Relaxed point defects in Mg3BN3 (P63/mmc)

Each is one defect in a periodic cell, named by the atoms that it adds and removes. Nearby atoms may have rearranged, and its site needn't be the most stable one. Unless it was free, the lattice is the bulk crystal's, which may come from another functional.

One interstitial H atom (B8HMg24N24), relaxed in r2SCAN with the lattice free:
57
Lattice="3.5899 6.136 -0.0045 3.59 -6.1359 0.0045 0 0.012 -15.8371" pbc="T T T"
B 3.588 -6.102 -15.828
B 1.814 3.084 -15.746
B 5.361 3.084 -15.746
N 3.588 -0.04 -14.57
N 3.588 -6.07 -14.478
N 1.817 3.081 -14.395
N 5.358 3.081 -14.395
Mg 3.588 -4.047 -13.987
Mg 3.588 1.947 -13.967
Mg 1.79 -0.946 -13.928
Mg 5.385 -0.946 -13.928
Mg 1.965 3.104 -12.043
Mg 5.21 3.104 -12.043
N 3.588 -3.929 -11.864
N 1.779 -1.008 -11.877
N 5.396 -1.008 -11.877
N 3.588 1.985 -11.897
Mg 3.588 -6.12 -11.77
Mg 3.588 -0.032 -11.765
H 3.588 -2.899 -11.743
Mg 1.786 -1.057 -9.827
Mg 5.39 -1.057 -9.827
Mg 3.588 2.055 -9.832
Mg 3.588 -4.024 -9.735
N 3.588 -6.103 -9.359
N 3.588 -0.025 -9.338
N 1.805 3.06 -9.217
N 5.371 3.06 -9.217
B 3.588 -6.126 -8.008
B 3.588 -0.019 -7.991
B 1.807 3.059 -7.87
B 5.368 3.059 -7.87
N 3.588 -0.016 -6.656
N 3.588 6.126 -6.682
N 1.798 3.057 -6.534
N 5.377 3.057 -6.534
Mg 3.588 -2.034 -5.982
Mg 1.799 0.966 -5.988
Mg 5.376 0.966 -5.988
Mg 3.588 4.108 -5.989
N 3.588 -2.073 -3.952
N 1.791 1.002 -3.955
N 5.385 1.002 -3.955
Mg 1.796 3.059 -4.04
Mg 5.38 3.059 -4.04
N 3.588 4.078 -3.953
Mg 3.588 -0.014 -3.853
Mg 3.588 6.132 -3.891
Mg 3.588 -2.111 -1.922
Mg 1.787 1.038 -1.92
Mg 5.388 1.038 -1.92
Mg 3.588 4.052 -1.917
N 3.588 -0.015 -1.412
N 3.588 6.133 -1.336
N 1.798 3.062 -1.243
N 5.378 3.062 -1.243
B 3.588 -0.037 -0.078

One interstitial Ag atom (AgB14Mg42N42), relaxed in r2SCAN with the lattice free:
99
Lattice="7.1269 6.1621 -0.0015 1.7892 -9.2517 0.0046 -0.0029 0.0075 -15.914" pbc="T T T"
B 3.602 -6.198 -15.792
N 1.808 -3.089 -14.659
N 5.376 -3.106 -14.651
N 0.022 -0.018 -14.665
N 5.388 3.071 -14.668
N 3.595 -0.007 -14.597
N 7.167 -0.012 -14.646
N 3.602 -6.181 -14.46
Mg 1.785 -7.252 -13.973
Mg 3.578 -4.08 -13.978
Mg 7.177 -4.136 -13.988
Mg 5.395 -1.052 -14.017
Mg 1.775 -1.044 -13.992
Mg 3.647 2.057 -13.98
Mg 7.161 2.059 -13.992
Mg 3.597 -6.182 -12.079
N 1.808 -7.192 -11.952
N 7.15 -4.119 -11.965
Mg 5.375 -3.094 -11.954
N 1.832 -1.046 -11.968
N 5.379 -1.04 -11.972
Mg 3.602 -0.016 -12.044
Mg 7.158 -0.012 -11.959
N 7.15 2.042 -11.96
N 3.6 -4.122 -11.946
Mg 1.814 -3.104 -11.878
N 3.592 2.033 -11.946
Mg 5.368 3.078 -11.859
Mg 0.037 -0.008 -11.817
Mg 1.822 -7.148 -9.913
Mg 3.624 -4.166 -9.907
Mg 7.127 -4.081 -9.927
Mg 1.888 -1.046 -9.936
Mg 5.374 -1.034 -9.922
Mg 3.538 2.019 -9.91
Mg 7.142 2.018 -9.922
N 0.039 0.004 -9.522
N 1.814 -3.111 -9.369
N 5.357 3.086 -9.388
N 5.376 -3.081 -9.282
N 7.149 -0.015 -9.281
N 3.598 -6.184 -9.193
N 3.611 -0.019 -9.2
B 0.216 -0.108 -8.2
B 5.347 3.158 -8.055
B 1.757 -3.176 -8.035
B 3.596 -6.19 -7.854
B 5.314 -3.029 -7.942
B 3.68 -0.046 -7.866
B 7.074 -0.004 -7.941
N 0.546 -0.312 -6.924
N 1.702 -3.245 -6.697
N 5.334 3.23 -6.714
N 5.193 -3.001 -6.603
N 6.991 0.069 -6.6
N 3.597 -6.201 -6.509
N 3.75 -0.065 -6.516
Ag 7.672 -2.332 -6.189
Mg 3.337 -2.186 -6.094
Mg 5.368 1.287 -6.082
Mg 1.723 -5.206 -6.002
Mg 5.394 -5.049 -6.008
Mg 1.863 0.954 -6.036
Mg 7.172 4.064 -6.037
Mg 5.553 -1.155 -5.228
Mg 3.602 -6.205 -4.155
N 3.699 -2.022 -4.053
N 5.398 -5.256 -3.954
Mg 3.497 0.046 -3.956
N 5.402 0.896 -4.044
N 1.741 1.011 -3.982
N 7.165 4.088 -3.986
N 1.892 -5.113 -3.947
Mg 1.838 -3.079 -3.877
Mg 8.868 -3.09 -3.873
N 7.017 -2.006 -3.94
Mg 5.402 3.036 -3.868
Mg 5.366 -3.272 -3.757
Mg 7.304 0.058 -3.753
Mg 3.624 -2.014 -1.958
Mg 5.364 0.953 -1.953
Mg 5.343 -5.289 -1.906
Mg 1.951 -5.138 -1.901
Mg 7.118 -2.066 -1.893
Mg 1.774 1.056 -1.937
Mg 7.169 4.088 -1.943
N 5.348 -3.16 -1.421
N 1.862 -3.057 -1.427
N 3.575 0.004 -1.369
N 7.202 0.01 -1.416
N 5.398 3.006 -1.435
N 7.114 6.152 -1.432
N 3.606 -6.218 -1.219
B 1.84 -3.073 -0.079
B 5.357 -3.143 -0.072
B 0.007 -0.018 -0.084
B 7.19 0.003 -0.067
B 5.397 3.031 -0.088
B 3.584 -0.004 -0.019

One interstitial Zn atom (B14Mg42N42Zn), relaxed in r2SCAN with the lattice free:
99
Lattice="7.1053 6.1533 0 1.7763 -9.23 0 0 -0.0001 -16.0523" pbc="T T T"
B 1.806 -3.103 -15.969
B 5.329 -3.056 -15.969
B 3.527 -0.028 -15.969
B 5.33 3.065 -15.967
N 3.554 -6.164 -14.846
N 0.002 -0.012 -14.846
N 7.106 -0.012 -14.846
N 1.778 -3.099 -14.632
N 5.34 -3.082 -14.632
N 3.544 -0.006 -14.632
N 5.33 3.065 -14.631
Mg 1.778 -7.19 -14.106
Mg 3.563 -4.173 -14.083
Mg 7.162 -4.081 -14.083
Mg 1.722 -1.015 -14.083
Mg 5.377 -0.999 -14.083
Mg 7.108 1.976 -14.083
Mg 3.498 2.071 -14.083
Mg 1.784 -3.091 -12.16
Mg 5.33 -3.081 -12.16
Mg 3.549 -0.015 -12.16
Mg 5.33 3.065 -12.159
N 1.778 -7.19 -12.079
N 3.56 -4.11 -12.053
N 7.096 -4.117 -12.055
N 1.778 -1.043 -12.053
N 5.325 -1.034 -12.053
N 3.562 2.032 -12.055
N 7.109 2.05 -12.055
Mg 3.561 -6.167 -11.888
Mg 7.105 -0.004 -11.888
Mg 7.102 6.137 -11.888
Mg 1.778 -7.19 -10.023
Mg 7.032 -4.151 -10.015
Mg 3.557 -4.054 -10.015
Mg 1.828 -1.069 -10.015
Mg 5.277 -1.064 -10.015
Mg 3.624 1.994 -10.015
Mg 7.112 2.123 -10.015
N 3.575 -6.164 -9.564
N 7.096 0.006 -9.564
N 7.097 6.124 -9.564
N 1.791 -3.084 -9.29
N 5.32 -3.079 -9.29
N 3.552 -0.025 -9.29
N 5.33 3.065 -9.291
B 3.679 -6.097 -8.227
B 6.986 0.063 -8.227
B 7.103 6 -8.227
B 1.798 -3.13 -7.952
B 5.357 -3.05 -7.952
B 3.508 -0.008 -7.952
B 5.33 3.065 -7.951
N 3.713 -6.069 -6.895
N 6.945 0.078 -6.895
N 7.11 5.957 -6.895
N 1.815 -3.181 -6.607
N 5.393 -3.009 -6.607
N 3.455 0.003 -6.607
N 5.33 3.065 -6.606
Mg 1.783 -5.313 -6.199
Mg 7.255 -1.971 -6.199
Mg 1.625 1.096 -6.199
Mg 5.344 -5.094 -6.099
Mg 3.554 -2.062 -6.108
Mg 5.285 1.003 -6.099
Mg 7.139 4.057 -6.099
Zn 1.778 -7.19 -4.56
Mg 1.834 -3.18 -4.191
Mg 5.382 -2.993 -4.191
Mg 3.447 -0.014 -4.191
Mg 5.33 3.065 -4.171
N 1.795 -5.227 -3.963
N 5.436 -5.025 -4.014
N 3.554 -2.062 -4.048
N 7.174 -2.004 -3.963
N 1.693 1.044 -3.963
N 5.179 1.048 -4.014
N 7.153 3.942 -4.014
Mg 3.77 -6.062 -3.757
Mg 6.91 0.124 -3.757
Mg 7.088 5.904 -3.757
Mg 3.554 -2.062 -1.992
Mg 1.803 -5.107 -1.915
Mg 5.49 -5.001 -1.949
Mg 7.066 -2.057 -1.915
Mg 1.793 0.976 -1.915
Mg 5.131 1.083 -1.949
Mg 7.147 3.884 -1.949
N 3.638 -6.139 -1.474
N 7.042 0.049 -1.474
N 7.087 6.056 -1.474
N 1.827 -3.121 -1.258
N 5.334 -3.029 -1.258
N 3.501 -0.038 -1.258
N 5.33 3.065 -1.256
B 3.606 -6.147 -0.127
B 7.065 0.025 -0.127
B 7.096 6.088 -0.127

One interstitial O atom (B14Mg42N42O, net moment 2 μB), relaxed in r2SCAN with the lattice free:
99
Lattice="-7.0253 -6.112 0.0207 -8.8821 3.171 0.0061 0.0213 0.0284 -15.9031" pbc="T T T"
B -8.852 -2.981 -15.811
B -10.602 0.102 -15.849
B -7.107 0.137 -15.819
O -13.521 -1.114 -15.578
N -5.902 -2.537 -14.885
N -12.261 -3.248 -14.601
N -3.51 -0.029 -14.582
N -0.039 0.016 -14.561
N -8.925 -3.019 -14.476
N -10.617 0.066 -14.509
N -7.157 0.153 -14.482
Mg -12.309 -1.172 -14.057
Mg -7.092 -4.002 -14.007
Mg -8.847 -0.968 -13.954
Mg -1.782 -1.031 -13.962
Mg -7.109 2.184 -13.972
Mg -10.583 -4.146 -13.905
Mg -5.34 -0.848 -13.949
N -7.061 -4.042 -11.95
Mg -8.832 -3.004 -11.996
N -12.423 -0.958 -12.001
Mg -0.006 0.019 -11.985
Mg -10.64 0.082 -12.044
Mg -7.113 0.091 -11.989
N -10.58 -4.065 -11.867
Mg -5.282 -3.016 -11.877
N -8.876 -0.959 -11.909
N -5.333 -0.955 -11.911
N -1.769 -1.044 -11.92
N -7.132 2.137 -11.924
Mg -12.348 -3.027 -11.842
Mg -3.522 0.001 -11.832
Mg -7.086 -4.058 -9.906
Mg -1.745 -1.067 -9.888
Mg -8.872 -0.958 -9.877
Mg -5.362 -0.952 -9.878
Mg -12.38 -0.915 -9.93
Mg -7.147 2.116 -9.893
Mg -10.556 -4.028 -9.845
N -5.28 -3.04 -9.37
N -12.363 -2.97 -9.333
N -3.533 0.011 -9.296
N -0.008 0.011 -9.29
N -8.81 -3.003 -9.207
N -10.639 0.075 -9.229
N -7.109 0.081 -9.221
B -12.359 -2.958 -7.991
B -5.269 -3.047 -8.029
B -3.518 0.022 -7.955
B -8.808 -3.008 -7.867
B -15.881 -2.915 -7.924
B -10.627 0.091 -7.889
B -7.088 0.086 -7.88
N -12.347 -2.956 -6.654
N -5.262 -3.043 -6.692
N -15.853 -2.91 -6.587
N -3.507 0.038 -6.615
N -8.808 -3.012 -6.527
N -10.61 0.112 -6.549
N -7.062 0.089 -6.54
Mg -8.738 -5.091 -5.961
Mg -10.612 -1.959 -5.971
Mg -6.982 -2.006 -5.986
Mg -3.542 -2.026 -5.985
Mg -5.256 1.131 -5.993
Mg -8.843 1.181 -5.974
Mg -14.076 -1.887 -5.923
Mg -8.811 -2.997 -4.019
N -7.064 -1.953 -3.961
N -3.479 -2.008 -3.961
Mg -10.607 0.107 -3.972
Mg -7.074 0.086 -4.044
N -5.277 1.066 -3.962
N -8.746 -5.044 -3.924
N -14.062 -1.905 -3.869
N -10.573 -1.944 -3.933
Mg -3.503 0.04 -3.924
N -8.83 1.153 -3.936
Mg -15.851 -2.903 -3.776
Mg -12.337 -3.005 -3.747
Mg -5.299 -3.011 -3.679
Mg -8.763 -4.993 -1.881
Mg -3.477 -2.008 -1.901
Mg -10.532 -1.945 -1.886
Mg -7.078 -1.911 -1.883
Mg -5.294 0.993 -1.917
Mg -8.826 1.124 -1.893
Mg -14.001 -1.849 -1.701
N -5.312 -2.877 -1.521
N -12.247 -3.083 -1.377
N -6.996 -6.084 -1.319
N -3.477 0.043 -1.35
N -10.594 0.109 -1.284
N -7.093 0.113 -1.252
N -8.807 -2.971 -1.244
B -5.302 -3.161 -0.126
B -7.037 -6.105 0.022
B -12.279 -3.148 -0.032
B -3.51 -0.007 -0.014

One interstitial Cu atom (B14CuMg42N42), relaxed in r2SCAN with the lattice free:
99
Lattice="7.124 6.1696 0 1.781 -9.2544 0 0 0 -15.9182" pbc="T T T"
B 1.809 -3.115 -15.884
B 5.357 -3.048 -15.884
B 3.524 -0.009 -15.884
B 5.345 3.084 -15.836
N 3.562 -6.17 -14.703
N 0.003 0 -14.703
N 7.125 -0.002 -14.703
N 1.786 -3.096 -14.548
N 5.352 -3.078 -14.548
N 3.553 0.001 -14.548
N 5.345 3.084 -14.501
Mg 1.783 -7.199 -14.009
Mg 3.575 -4.154 -13.988
Mg 7.164 -4.081 -13.984
Mg 1.742 -1.019 -13.988
Mg 5.373 -1 -13.988
Mg 7.135 2.006 -13.984
Mg 3.516 2.072 -13.984
Mg 5.345 3.084 -12.055
N 1.783 -7.199 -11.968
N 3.569 -4.115 -11.955
N 7.125 -4.111 -11.954
Mg 1.787 -3.09 -12.025
Mg 5.346 -3.08 -12.025
N 1.779 -1.033 -11.955
N 5.343 -1.024 -11.955
Mg 3.558 -0.003 -12.025
N 3.561 2.053 -11.954
N 7.129 2.055 -11.954
Mg 3.565 -6.171 -11.849
Mg 0 -0.002 -11.849
Mg 7.125 0.001 -11.849
Mg 1.783 -7.199 -9.922
Mg 3.566 -4.076 -9.921
Mg 7.081 -4.141 -9.924
Mg 1.814 -1.051 -9.921
Mg 5.31 -1.046 -9.921
Mg 3.609 2.031 -9.924
Mg 7.124 2.108 -9.924
N 3.576 -6.169 -9.385
N 7.118 0.009 -9.385
N 7.121 6.157 -9.385
N 1.789 -3.083 -9.253
N 5.339 -3.082 -9.253
N 3.563 -0.008 -9.253
N 5.345 3.084 -9.244
B 3.591 -6.159 -8.047
B 7.102 0.017 -8.047
B 7.122 6.139 -8.047
B 1.797 -3.111 -7.917
B 5.36 -3.061 -7.917
B 3.534 0 -7.917
B 5.345 3.084 -7.908
N 3.597 -6.152 -6.703
N 7.093 0.018 -6.704
N 7.125 6.13 -6.704
N 1.804 -3.135 -6.572
N 5.376 -3.043 -6.572
N 3.51 0.005 -6.572
N 5.345 3.084 -6.563
Mg 1.785 -5.22 -6.066
Mg 5.339 -5.112 -6.05
Mg 3.564 -2.058 -6.053
Mg 7.192 -2.017 -6.066
Mg 5.321 1.007 -6.05
Mg 1.714 1.065 -6.066
Mg 7.155 4.102 -6.05
Cu 1.783 -7.199 -4.118
Mg 1.833 -3.148 -4.089
Mg 5.373 -3.011 -4.089
Mg 3.484 -0.014 -4.089
Mg 5.345 3.084 -4.123
N 1.799 -5.21 -3.987
N 5.456 -5.035 -3.987
N 3.564 -2.058 -4.003
N 7.176 -2.009 -3.987
N 1.715 1.047 -3.987
N 5.196 1.07 -3.987
N 7.163 3.962 -3.987
Mg 3.789 -6.062 -3.798
Mg 6.919 0.14 -3.798
Mg 7.107 5.919 -3.798
Mg 3.564 -2.057 -1.956
Mg 1.803 -5.142 -1.923
Mg 5.488 -5.03 -1.923
Mg 7.115 -2.04 -1.923
Mg 1.772 1.009 -1.923
Mg 5.176 1.095 -1.923
Mg 7.151 3.932 -1.923
N 3.646 -6.143 -1.468
N 7.06 0.056 -1.468
N 7.109 6.083 -1.468
N 1.827 -3.137 -1.309
N 5.367 -3.021 -1.309
N 3.496 -0.014 -1.309
N 5.345 3.084 -1.259
B 3.611 -6.153 -0.12
B 7.087 0.032 -0.12
B 7.117 6.119 -0.12

One interstitial F atom (B14FMg42N42, net moment 1 μB), relaxed in r2SCAN with the lattice free:
99
Lattice="7.0786 6.1302 0 1.7696 -9.1953 0 0 0 -16.0566" pbc="T T T"
B 3.539 -6.133 -16.006
B 5.309 -3.069 -16.037
B 3.54 -0.004 -16.006
B 7.078 6.126 -16.006
N 1.762 -3.098 -14.831
N 7.057 0.018 -14.831
N 5.338 3.069 -14.831
N 3.539 -6.124 -14.666
N 5.309 -3.069 -14.696
N 3.548 -0.008 -14.666
N 7.07 6.122 -14.666
Mg 1.705 -7.118 -14.131
Mg 3.502 -4.058 -14.1
Mg 7.069 -4.139 -14.1
Mg 1.769 -1.1 -14.131
Mg 5.356 -1.009 -14.1
Mg 7.079 2.04 -14.103
Mg 3.604 2.077 -14.131
Mg 3.54 -6.161 -12.163
Mg 0.023 0.011 -12.163
Mg 3.516 0.009 -12.163
N 1.723 -7.129 -12.107
N 3.541 -4.102 -12.051
N 7.088 -4.083 -12.051
Mg 5.309 -3.069 -12.083
N 1.77 -1.079 -12.107
N 5.298 -1.021 -12.051
N 3.586 2.067 -12.107
N 7.079 2.04 -12.049
Mg 1.771 -3.078 -11.906
Mg 7.07 0 -11.906
Mg 5.317 3.067 -11.906
F 1.77 1.018 -10.438
Mg 1.898 -7.225 -9.987
Mg 3.564 -4.077 -9.989
Mg 7.054 -4.076 -9.989
Mg 5.309 -1.053 -9.989
Mg 1.765 -0.879 -9.987
Mg 3.415 1.963 -9.987
Mg 7.079 2.04 -9.983
N 1.759 -3.014 -9.476
N 7.131 -0.022 -9.476
N 5.267 3.025 -9.476
N 5.309 -3.069 -9.368
N 3.538 -5.96 -9.199
N 8.699 -3.157 -9.199
N 3.69 -0.089 -9.199
B 1.761 -3.042 -8.136
B 7.106 -0.009 -8.136
B 5.29 3.041 -8.136
B 5.309 -3.069 -8.03
B 3.542 -6.035 -7.877
B 8.762 -3.116 -7.877
B 3.624 -0.055 -7.877
N 1.757 -3.073 -6.794
N 7.081 0.01 -6.794
N 5.319 3.053 -6.794
N 5.309 -3.069 -6.688
N 3.545 -6.118 -6.533
N 8.832 -3.071 -6.533
N 3.55 -0.017 -6.533
Mg 1.719 -5.081 -6.074
Mg 5.38 -5.113 -6.07
Mg 3.503 -2.108 -6.07
Mg 7.044 -1.985 -6.07
Mg 1.77 1.018 -6.072
Mg 5.361 1.046 -6.074
Mg 7.077 4.024 -6.074
Mg 3.542 -6.128 -4.177
Mg 8.842 -3.069 -4.177
Mg 3.543 -0.009 -4.177
Mg 5.309 -3.069 -4.054
N 1.764 -5.11 -4.028
N 5.318 -5.107 -4.021
N 3.539 -2.058 -4.021
N 7.069 -2.042 -4.021
N 1.77 1.018 -4.02
N 5.314 1.022 -4.028
N 7.079 4.077 -4.028
Mg 1.769 -3.07 -3.9
Mg 7.078 -0.002 -3.9
Mg 5.311 3.062 -3.9
Mg 1.817 -5.145 -1.988
Mg 5.253 -5.103 -1.982
Mg 7.099 -2.1 -1.982
Mg 3.575 -2.003 -1.982
Mg 1.77 1.018 -1.991
Mg 5.256 0.994 -1.988
Mg 7.084 4.141 -1.988
N 1.779 -3.066 -1.452
N 7.076 -0.013 -1.452
N 5.302 3.069 -1.452
N 3.539 -6.143 -1.287
N 5.309 -3.069 -1.321
N 0.008 0.001 -1.287
N 3.531 0.001 -1.287
B 1.77 -3.084 -0.111
B 7.065 0.004 -0.111
B 5.322 3.07 -0.111

One interstitial C atom (B14CMg42N42, net moment 2 μB), relaxed in r2SCAN with the lattice free:
99
Lattice="-7.0569 -6.1115 0 -8.8211 3.0557 -0.0001 0.0003 -0.0001 -16.2426" pbc="T T T"
B -12.247 -3.119 -16.001
B -5.269 -2.976 -16.002
B -8.881 2.995 -16.003
N -8.79 -3.067 -14.991
N -10.564 -0.024 -14.99
N -7.042 -0.009 -14.99
N -3.506 -0.015 -15.009
N -12.308 -3.091 -14.665
N -5.263 -3.044 -14.667
N -8.826 3.034 -14.668
Mg -8.799 -1.034 -14.271
Mg -10.478 -4.136 -14.234
Mg -7.084 -4.049 -14.207
Mg -1.824 -1.083 -14.234
Mg -12.268 -1.01 -14.207
Mg -5.272 -0.937 -14.234
Mg -7.044 1.96 -14.207
Mg -12.317 -3.083 -12.309
Mg -5.265 -3.055 -12.308
Mg -8.815 3.038 -12.307
N -10.536 -4.1 -12.188
N -7.041 -4.078 -12.178
N -1.765 -1.051 -12.189
N -12.314 -1.033 -12.177
N -8.799 -1.033 -12.198
N -5.274 -1.004 -12.188
N -7.04 2.011 -12.178
Mg -8.794 -3.063 -12.102
Mg -10.559 -0.023 -12.102
Mg -7.043 -0.014 -12.103
Mg -3.506 -0.015 -12.086
Mg -7.007 -4.105 -10.155
Mg -12.355 -1.049 -10.154
Mg -7.034 2.054 -10.155
Mg -10.583 -4.073 -10.146
Mg -5.274 -1.058 -10.147
Mg -8.798 -1.033 -10.127
Mg -1.719 -1.024 -10.147
N -12.327 -3.071 -9.49
N -8.796 -3.072 -9.527
N -5.27 -3.07 -9.493
N -10.566 -0.017 -9.527
N -7.035 -0.012 -9.526
N -3.506 -0.015 -9.538
N -8.799 3.041 -9.494
B -12.256 -3.115 -8.156
B -8.792 -3.068 -8.186
B -5.267 -2.986 -8.158
B -10.564 -0.021 -8.186
B -7.04 -0.011 -8.185
B -3.506 -0.015 -8.196
B -8.873 3.002 -8.159
N -3.506 -0.015 -6.857
N -12.251 -3.121 -6.817
N -8.789 -3.062 -6.846
N -5.264 -2.979 -6.82
N -10.56 -0.026 -6.845
N -7.047 -0.011 -6.845
N -8.881 3.001 -6.821
Mg -14.092 -2.051 -6.611
Mg -8.859 -5.074 -6.153
Mg -10.514 -2.029 -6.156
Mg -7.077 -2.022 -6.155
Mg -3.447 -2.016 -6.153
Mg -5.269 0.933 -6.154
Mg -8.804 0.953 -6.155
N -14.093 -2.051 -4.71
Mg -12.297 -3.088 -4.256
Mg -5.27 -3.036 -4.25
Mg -8.828 3.025 -4.248
N -8.789 -5.112 -4.082
N -10.568 -2.059 -4.085
N -7.025 -2.052 -4.084
N -3.515 -2.058 -4.083
N -8.803 1.013 -4.084
N -5.271 1.014 -4.084
Mg -8.794 -3.071 -3.972
Mg -10.566 -0.018 -3.974
Mg -7.037 -0.009 -3.975
Mg -3.506 -0.014 -3.949
C -14.087 -2.053 -3.405
Mg -8.719 -5.146 -2
Mg -10.628 -2.091 -2
Mg -6.97 -2.085 -1.999
Mg -3.58 -2.103 -2
Mg -8.802 1.077 -1.999
Mg -5.279 1.095 -2.001
N -3.507 -0.014 -1.454
N -8.785 -3.078 -1.434
Mg -14.092 -2.052 -1.431
N -10.579 -0.024 -1.434
N -7.035 0.004 -1.433
N -12.244 -3.111 -1.089
N -5.278 -2.977 -1.091
N -8.877 2.99 -1.092
B -8.789 -3.074 -0.09
B -10.572 -0.022 -0.09
B -7.037 -0.003 -0.089
B -3.507 -0.014 -0.11

One interstitial Cl atom (B14ClMg42N42, net moment 1 μB), relaxed in r2SCAN with the lattice free:
99
Lattice="8.8668 -3.0543 -0.1275 1.7403 -9.2584 -0.085 0.1921 -0.1109 -15.9284" pbc="T T T"
B 9.071 -9.358 -16.036
B 3.813 -6.268 -15.948
B 1.96 -3.257 -15.92
B 0.213 -0.141 -15.893
N 5.537 -9.39 -14.789
N 7.314 -6.279 -14.791
N 5.513 -3.128 -14.759
N 9.105 -9.377 -14.695
N 3.876 -6.272 -14.607
N 1.97 -3.276 -14.579
N 0.228 -0.164 -14.552
Mg 7.3 -10.373 -14.072
Mg 5.667 -7.395 -14.066
Mg 2.068 -7.323 -14.113
Mg 9.013 -7.333 -14.074
Mg 3.825 -4.182 -14.063
Mg 7.209 -4.231 -14.13
Mg 2.07 -1.209 -14.049
Mg 3.92 -6.26 -12.207
Mg 0.236 -0.203 -12.237
N 2.245 -7.44 -12.106
N 7.285 -4.117 -12.107
Mg 1.983 -3.318 -12.057
N 7.316 -10.323 -12.024
Mg 9.242 -9.46 -12.038
N 5.655 -7.36 -11.996
N 9.062 -7.364 -12.023
N 3.8 -4.247 -12.017
N 1.966 -1.271 -12.022
Mg 5.424 -9.419 -11.877
Mg 7.353 -6.155 -11.861
Mg 5.503 -3.119 -11.856
Mg 2.872 -7.817 -10.163
Mg 7.379 -3.952 -10.053
Mg 7.183 -10.234 -9.951
Mg 3.779 -4.361 -9.957
Mg 1.845 -1.442 -9.976
Mg 5.879 -7.409 -9.854
Mg 8.988 -7.335 -9.934
Cl 9.838 -9.767 -9.561
N 5.139 -9.463 -9.581
N 7.39 -5.911 -9.536
N 5.505 -3.086 -9.47
N 4.11 -6.361 -9.276
N 2.002 -3.404 -9.259
N 0.347 -0.278 -9.195
N 7.54 -8.492 -8.823
B 5.173 -9.351 -8.241
B 7.214 -5.982 -8.211
B 5.392 -3.059 -8.135
B 3.803 -6.267 -7.98
B 1.88 -3.233 -7.938
B 0.149 -0.117 -7.89
B 8.264 -8.911 -7.803
N 5.153 -9.244 -6.899
N 7.029 -6.022 -6.875
N 10.561 -12.299 -6.781
N 5.273 -3.009 -6.802
N 3.539 -6.156 -6.666
N 8.748 -9.186 -6.579
N 1.746 -3.091 -6.612
Mg 8.784 -11.265 -6.245
Mg 6.821 -8.058 -6.206
Mg 8.803 -5.127 -6.182
Mg 3.491 -8.239 -6.132
Mg 1.727 -5.188 -6.129
Mg 5.328 -5.032 -6.143
Mg 3.542 -1.982 -6.107
Mg 8.775 -9.19 -4.378
Mg 10.584 -12.309 -4.301
N 8.816 -11.267 -4.188
Mg 3.535 -6.151 -4.201
Mg 1.763 -3.101 -4.173
N 3.489 -8.205 -4.088
N 6.986 -8.157 -4.146
N 1.741 -5.152 -4.065
N 5.293 -5.09 -4.097
N 8.858 -5.11 -4.139
N 3.519 -2.03 -4.059
Mg 5.256 -9.243 -4.006
Mg 7.072 -6.113 -4.025
Mg 5.309 -3.037 -4
Mg 8.871 -11.241 -2.163
Mg 3.478 -8.181 -2.055
Mg 7.108 -8.226 -2.114
Mg 5.273 -5.133 -2.062
Mg 8.912 -5.093 -2.109
Mg 1.741 -5.159 -2.037
Mg 3.49 -2.08 -2.023
N 5.29 -9.256 -1.541
N 7.101 -6.145 -1.542
N 5.325 -3.058 -1.508
N 1.753 -9.256 -1.387
N 8.854 -9.23 -1.444
N 3.538 -6.161 -1.356
N 1.77 -3.11 -1.329
B 5.32 -9.267 -0.201
B 7.115 -6.159 -0.203
B 5.322 -3.03 -0.17
